Relaxed structures: In0.5625Al0.4375As/In0.5625Ga0.4375As on InP(001)

Each layer is strained to the substrate's lattice, and an alloy is one quasirandom cell.

A superlattice of the two layers (Al11As48Ga11In26), relaxed in r2SCAN:
96
Lattice="8.3226 0 0 0 8.3226 0 0 0 35.4321" pbc="T T T"
Al 4.196 4.19 0.766
In 8.287 4.191 0.754
In 4.196 8.288 0.808
In 8.282 8.28 0.763
As 2.174 4.254 2.169
As 6.146 4.178 2.282
As 2.066 8.23 2.324
As 6.252 8.315 2.438
In 2.091 2.131 3.722
Al 6.229 2.133 3.703
Al 2.091 6.189 3.684
Al 6.229 6.196 3.713
As 0.003 6.124 5.045
As 4.155 6.139 5.065
As 4.277 2.178 5.183
As 8.206 2.187 5.162
Al 4.191 4.195 6.582
Al 8.29 4.193 6.579
In 4.194 8.284 6.584
In 8.281 8.283 6.583
As 2.079 4.166 7.885
As 6.241 4.279 7.999
As 2.085 0.004 8.095
As 6.228 8.218 8.211
In 2.1 2.148 9.572
In 6.225 2.144 9.571
In 2.098 6.183 9.574
Al 6.227 6.188 9.572
As 8.213 6.219 11
As 0.001 2.089 11.117
As 4.274 6.115 11.071
As 4.162 2.199 11.187
Al 4.196 4.193 12.616
In 8.285 4.192 12.641
In 4.195 8.285 12.574
In 8.28 8.279 12.625
As 2.187 4.28 14.038
As 2.103 8.208 14.131
As 6.208 0.006 14.249
As 6.132 4.158 14.156
In 2.121 2.111 15.531
Al 2.123 6.214 15.549
Al 6.205 6.217 15.538
Al 6.198 2.109 15.568
As 8.314 6.234 16.819
As 8.229 2.079 16.935
As 4.178 6.162 16.962
As 4.253 2.168 17.075
Ga 4.201 4.202 18.475
In 8.294 4.196 18.454
In 4.195 8.291 18.518
In 8.284 8.279 18.472
As 2.173 4.244 19.876
As 6.159 4.181 19.983
As 2.066 8.228 20.031
As 6.251 8.318 20.138
In 2.093 2.128 21.431
Ga 6.228 2.141 21.421
Ga 2.095 6.181 21.389
Ga 6.228 6.195 21.424
As 0.004 6.138 22.762
As 4.156 6.152 22.784
As 4.272 2.176 22.897
As 8.212 2.185 22.874
Ga 4.195 4.202 24.287
Ga 8.288 4.2 24.282
In 4.196 8.288 24.307
In 8.281 8.286 24.305
As 2.08 4.168 25.601
As 6.243 4.269 25.718
As 2.087 0.01 25.814
As 6.228 8.218 25.93
In 6.227 2.142 27.295
In 2.103 2.154 27.289
In 2.101 6.183 27.284
Ga 6.232 6.181 27.288
As 8.22 6.217 28.716
As 0.006 2.087 28.834
As 4.273 6.124 28.788
As 4.163 2.203 28.908
Ga 4.207 4.202 30.338
In 4.198 8.288 30.295
In 8.28 8.276 30.341
In 8.292 4.192 30.351
As 2.188 4.271 31.756
As 2.102 8.206 31.844
As 6.148 4.159 31.87
As 6.212 0.007 31.958
In 2.121 2.103 33.249
Ga 6.195 2.109 33.294
Ga 2.129 6.21 33.264
Ga 6.203 6.218 33.262
As 8.316 6.228 34.555
As 8.232 2.08 34.661
As 4.178 6.154 34.696
As 4.247 2.165 34.8
